Relaxed point defects in CaLa2As3Pt3 (R-3c)

Each is one defect in a periodic cell, named by the atoms that it adds and removes. Nearby atoms may have rearranged, and its site needn't be the most stable one. Unless it was free, the lattice is the bulk crystal's, which may come from another functional.

One La vacancy (As18Ca6La11Pt18), relaxed in r2SCAN:
53
Lattice="0 4.3163 -8.2708 0 -4.3163 -16.5415 -11.2142 -10.7909 8.2708" pbc="T T T"
La -0.007 0.011 -20.661
Pt -6.238 -6.469 -18.646
As -4.983 -4.298 -18.625
Pt -2.475 -4.318 -18.648
As -1.237 -2.149 -18.596
La -7.539 -8.605 -16.573
La -3.675 -2.122 -16.574
As -6.212 -6.455 -14.497
As -2.491 -4.355 -14.528
Pt -4.982 -4.297 -14.494
Pt -1.281 -2.182 -14.455
La -7.512 -8.613 -12.398
Ca -3.728 -6.464 -12.42
La -3.706 -2.172 -12.398
Pt -9.969 -12.964 -10.376
Pt -9.952 -8.629 -10.369
As -4.974 -4.314 -10.355
Pt -2.492 -4.308 -10.374
Pt -2.489 -0.017 -10.37
As -8.731 -10.794 -10.325
As -8.715 -6.481 -10.308
Pt -6.225 -6.469 -10.325
As -1.231 -2.173 -10.296
As -1.221 2.144 -10.316
Ca -11.212 -15.071 -8.281
Ca -7.512 -8.658 -8.275
Ca -3.707 -2.178 -8.279
La 0.001 -0.072 -8.295
La -7.475 -4.312 -8.234
As -10.027 -12.918 -6.276
As -2.444 -4.297 -6.252
Pt -8.707 -10.813 -6.187
As -9.983 -8.693 -6.224
Pt -8.745 -6.504 -6.176
As -6.245 -6.469 -6.218
Pt -4.955 -4.317 -6.181
Pt -1.254 -2.127 -6.182
As -2.528 0.013 -6.247
Pt -1.232 2.143 -6.215
Ca -11.211 -10.811 -4.182
La -7.486 -8.648 -4.164
La -3.717 -2.161 -4.17
Ca -7.495 -4.316 -4.144
La 0.001 -0.006 -4.125
Pt -9.96 -8.639 -2.057
As -8.721 -6.475 -2.072
Pt -6.232 -6.48 -2.06
As -4.997 -4.331 -2.076
La -3.742 -2.164 -0.016
As -9.963 -8.622 2.026
Pt -5.008 -4.32 2.049
As -6.235 -6.485 2.051
Pt -8.746 -6.443 2.096
